Relaxed surfaces of TeAlNaBaO6 (F-43m)

Miller indices refer to the conventional cell with roughly a = 7.8 Å. A slab's termination, or an adsorbate's site, needn't be the most stable one. Unless it was free, the lattice is the bulk crystal's, which may come from another functional.

A (110) slab (4 Al, 4 Ba, 4 Na, 24 O and 4 Te atoms), relaxed in r2SCAN:
40
Lattice="5.4862 0 0 0 7.7586 0 0 0 26.7601" pbc="T T F"
O 1.4 0.122 7.953
O 4.086 0.122 7.953
Ba 2.743 5.842 8.697
O 0 5.42 8.815
Te 0 0.157 9.116
Na 2.743 1.598 9.177
O 0 2.139 9.248
Al 0 3.895 9.64
O 1.436 3.96 10.648
O 4.05 3.96 10.648
O 1.321 7.681 10.593
O 4.165 7.681 10.593
O 2.743 1.95 11.919
Al 2.743 7.696 11.903
Ba 0 1.893 12.031
Te 2.743 3.898 12.029
O 2.743 5.814 12.028
Na 0 5.989 11.985
O 1.377 3.86 13.381
O 4.109 3.86 13.381
O 1.366 7.739 13.379
O 4.12 7.739 13.379
Te 0 0.019 14.731
O 0 1.935 14.732
Ba 2.743 5.772 14.73
Na 2.743 2.11 14.775
O 0 5.829 14.841
Al 0 3.817 14.857
O 1.307 0.081 16.112
O 4.179 0.081 16.112
O 1.422 3.801 16.167
O 4.064 3.801 16.167
Al 2.743 0.015 17.12
O 2.743 6.018 17.512
Te 2.743 4.036 17.644
Na 0 5.477 17.583
O 2.743 1.541 17.945
Ba 0 1.962 18.063
O 1.343 4.001 18.807
O 4.144 4.001 18.807

A (110) slab (4 Al, 4 Ba, 4 Na, 24 O and 4 Te atoms), relaxed in r2SCAN with the first 20 atoms held:
40
Lattice="5.4862 0 0 0 7.7586 0 0 0 25.4068" pbc="T T F"
O 1.378 3.879 10.643
O 4.109 3.879 10.643
O 1.365 0 10.655
O 4.121 0 10.655
Te 0 0 12.021
O 0 1.931 12.021
Na 2.743 1.94 12.021
Al 0 3.879 12.021
O 0 5.828 12.021
Ba 2.743 5.819 12.021
O 1.365 0 13.386
O 4.121 0 13.386
O 1.378 3.879 13.398
O 4.109 3.879 13.398
Al 2.743 0 14.764
Ba 0 1.94 14.764
O 2.743 1.948 14.764
Te 2.743 3.879 14.764
Na 0 5.819 14.764
O 2.743 5.81 14.764
O 2.055 7.756 7.698
O 3.431 7.756 7.698
O 1.399 3.89 7.97
O 4.087 3.89 7.97
Na 0 5.621 8.037
Ba 0 1.906 8.771
Te 2.743 3.912 9.256
O 2.743 1.925 9.41
O 2.743 5.87 9.369
Al 2.743 0.01 9.477
O 1.365 0.017 16.22
O 4.121 0.017 16.22
O 1.449 3.895 16.216
O 4.038 3.895 16.216
Na 2.743 1.799 17.166
Al 0 3.884 17.251
Ba 2.743 5.937 17.635
O 0 2.209 17.812
Te 0 0.193 17.851
O 0 5.392 18.078

A (311) slab (10 Al, 10 Ba, 10 Na, 60 O and 10 Te atoms), relaxed in r2SCAN with the first 38 atoms held:
100
Lattice="5.4862 0 0 0 18.1955 0 0 0 27.4965" pbc="T T F"
O 0 4.139 11.986
Ba 2.743 4.135 11.994
O 1.365 8.69 11.996
O 4.121 8.69 11.996
Ba 0 13.233 11.994
O 2.743 13.237 11.986
O 1.378 17.787 11.996
O 4.109 17.787 11.996
Te 2.743 0.827 12.579
Te 0 9.925 12.579
O 1.378 2.062 13.161
O 4.109 2.062 13.161
Na 0 6.617 13.163
O 2.743 6.613 13.171
O 1.365 11.16 13.161
O 4.121 11.16 13.161
O 0 15.711 13.171
Na 2.743 15.714 13.163
Al 0 3.308 13.748
Al 2.743 12.406 13.748
Ba 0 0 14.333
O 2.743 0.004 14.325
O 1.378 4.554 14.336
O 4.109 4.554 14.336
O 0 9.101 14.325
Ba 2.743 9.098 14.333
O 1.365 13.652 14.336
O 4.121 13.652 14.336
Te 2.743 5.789 14.918
Te 0 14.887 14.918
O 0 2.478 15.511
Na 2.743 2.481 15.503
O 1.378 7.025 15.5
O 4.109 7.025 15.5
Na 0 11.579 15.503
O 2.743 11.575 15.511
O 1.365 16.122 15.5
O 4.121 16.122 15.5
Te 0 0.805 7.506
O 0.767 10.646 8.12
O 4.72 10.646 8.12
O 1.481 1.476 8.404
O 4.005 1.476 8.404
O 0 17.364 8.383
O 0 5.79 8.501
Na 0 14.9 8.646
O 2.743 14.957 8.564
Na 2.743 5.99 8.779
Al 2.743 2.584 9.301
Ba 0 8.329 9.289
Al 0 11.729 9.334
Na 2.743 10.453 9.384
Ba 2.743 17.355 9.435
O 2.743 8.204 9.574
O 1.345 12.898 9.63
O 4.141 12.898 9.63
O 1.397 3.725 9.683
O 4.089 3.725 9.683
Te 0 5.016 10.181
Te 2.743 14.071 10.194
O 2.743 1.583 10.828
O 0 10.752 10.84
O 1.34 15.404 10.799
O 4.146 15.404 10.799
Na 0 1.945 10.915
O 1.366 6.186 10.856
O 4.121 6.186 10.856
Al 2.743 7.563 11.207
Al 0 16.444 11.593
Al 0 8.353 15.866
Al 2.743 17.393 16.114
O 1.397 0.49 16.621
O 4.089 0.49 16.621
O 0 14.032 16.621
Ba 0 4.919 16.663
O 2.743 5.055 16.71
O 1.322 9.356 16.773
O 4.164 9.356 16.773
Ba 2.743 14.319 17.106
Te 0 1.598 17.273
Te 2.743 10.686 17.261
Na 2.743 7.525 17.779
O 2.743 16.693 17.776
O 1.408 2.845 17.865
O 4.078 2.845 17.865
O 1.331 11.865 17.851
O 4.156 11.865 17.851
Na 0 16.4 17.951
Al 0 13.07 18.102
Al 2.743 4.028 18.202
O 0 0.718 18.934
O 2.743 9.827 18.94
Ba 2.743 0.464 19.072
O 1.47 5.111 19.125
O 4.017 5.111 19.125
Ba 0 9.864 19.227
O 0.774 14.237 19.223
O 4.712 14.237 19.223
O 0 7.358 19.65
Te 0 5.599 20.166

A (210) slab (12 Al, 12 Ba, 12 Na, 72 O and 12 Te atoms), relaxed in r2SCAN with the first 60 atoms held:
120
Lattice="9.5023 0 0 3.1674 14.1652 0 0 0 27.0651" pbc="T T F"
O 3.16 1.413 11.362
Na 7.919 1.417 11.366
O 1.591 4.961 11.37
Ba 6.335 4.958 11.366
Na 4.751 8.499 11.366
O 9.495 8.496 11.362
Ba 3.167 12.04 11.366
O 7.926 12.044 11.37
O 5.547 0.346 12.233
O 0.795 0.356 12.226
Al 4.751 2.125 12.233
O 3.956 3.903 12.233
O 8.707 3.894 12.241
Te 3.167 5.666 12.233
O 2.379 7.429 12.233
O 7.13 7.438 12.226
Al 11.086 9.207 12.233
O 5.539 10.976 12.241
O 10.291 10.986 12.233
Te 9.502 12.749 12.233
Ba 1.584 2.833 13.101
O 6.342 2.836 13.105
O 4.744 6.371 13.097
Na 9.502 6.374 13.101
O 3.174 9.919 13.105
Ba 7.919 9.916 13.101
Na 6.335 13.457 13.101
O 11.079 13.454 13.097
Al 0 0 13.968
O 3.956 1.769 13.976
O 8.707 1.779 13.968
Te 7.919 3.541 13.968
O 2.379 5.314 13.961
O 7.13 5.304 13.968
Al 6.335 7.083 13.968
O 5.539 8.861 13.968
O 10.291 8.852 13.976
Te 4.751 10.624 13.968
O 3.963 12.387 13.968
O 8.714 12.396 13.961
O 1.591 0.711 14.839
Ba 6.335 0.708 14.836
Na 4.751 4.25 14.836
O 9.495 4.246 14.832
Ba 3.167 7.791 14.836
O 7.926 7.794 14.839
O 6.328 11.329 14.832
Na 11.086 11.332 14.836
Te 3.167 1.417 15.703
O 2.379 3.179 15.703
O 7.13 3.189 15.695
Al 1.584 4.958 15.703
O 5.539 6.727 15.711
O 10.291 6.736 15.703
Te 9.502 8.499 15.703
O 3.963 10.271 15.695
O 8.714 10.262 15.703
Al 7.919 12.04 15.703
O 7.123 13.819 15.703
O 11.874 13.809 15.711
O 4.336 2.482 7.674
O 11.343 9.323 7.699
O 10.1 14.08 8.002
Na 2.013 3.024 8.124
Te 5.814 3.329 8.281
O 5.075 5.1 8.332
O 3.897 8.04 8.595
O 2.266 0.967 8.792
O 8.699 8.176 8.834
Te 3.157 9.857 8.833
O 11.895 11.652 8.785
O 9.851 4.431 8.898
Ba 10.843 6.849 9.032
Al 11.257 13.314 8.98
Al 4.817 6.657 9.117
Ba 4.713 0.124 9.178
Na 9.592 10.268 9.438
O 4.78 10.494 9.499
O 9.394 0.032 9.767
O 6.292 7.18 9.789
O 5.772 2.654 10.104
Te 1.561 0.708 10.458
O 3.895 6.075 10.519
Te 7.919 7.865 10.472
O 2.381 9.48 10.498
O 7.164 9.693 10.489
O 5.594 13.015 10.466
O 10.222 13.087 10.497
O 0.657 2.442 10.564
Al 9.666 4.261 10.623
O 8.663 6.014 10.563
Al 6.317 11.321 10.702
O 4.7 2.187 16.543
O 3.334 5.651 16.51
O 9.662 12.717 16.497
Na 9.703 1.957 16.615
Na 6.538 9.06 16.584
O 11.03 9.267 16.553
Ba 8.006 5.664 16.924
Ba 4.852 12.758 16.912
Al 6.214 2.787 17.145
Al 3.03 9.901 17.131
O 2.505 1.103 17.43
O 10.46 4.693 17.391
O 8.839 8.181 17.43
O 7.28 11.771 17.388
O 6.992 1.209 17.52
O 3.824 8.333 17.535
Te 4.714 6.537 17.568
Te 11.06 13.568 17.563
O 5.754 4.328 17.823
O 12.048 11.464 17.766
Na 1.661 6.899 18.018
Na 8.016 13.98 18.014
O 9.435 0.098 18.253
O 6.269 7.204 18.251
Ba 3.003 3.626 18.413
Ba 9.287 10.696 18.419
O 3.723 6.055 19.057
O 10.054 13.105 19.05

A (100) slab (3 Al, 3 Ba, 3 Na, 18 O and 3 Te atoms), relaxed in r2SCAN with the first 10 atoms held:
30
Lattice="5.4862 0 0 0 5.4862 0 0 0 25.5068" pbc="T T F"
O 0 0 11.797
Na 2.743 0 11.788
Ba 0 2.743 11.788
O 2.743 2.743 11.779
Te 0 0 13.728
O 1.365 1.365 13.728
O 4.121 1.365 13.728
Al 2.743 2.743 13.728
O 1.365 4.121 13.728
O 4.121 4.121 13.728
Ba 2.743 0 7.774
O 0 0 7.94
O 2.743 2.743 7.93
Na 0 2.743 8.218
Al 0 0 9.762
O 1.388 1.367 9.847
O 4.098 1.367 9.847
Te 2.743 2.743 9.829
O 1.388 4.119 9.847
O 4.098 4.119 9.847
O 0 0 15.676
Ba 2.743 0 15.689
O 2.743 2.743 15.703
Na 0 2.743 15.77
Al 0 0 17.501
Te 2.743 2.743 17.6
O 1.358 1.366 17.681
O 4.128 1.366 17.681
O 1.358 4.121 17.681
O 4.128 4.121 17.681
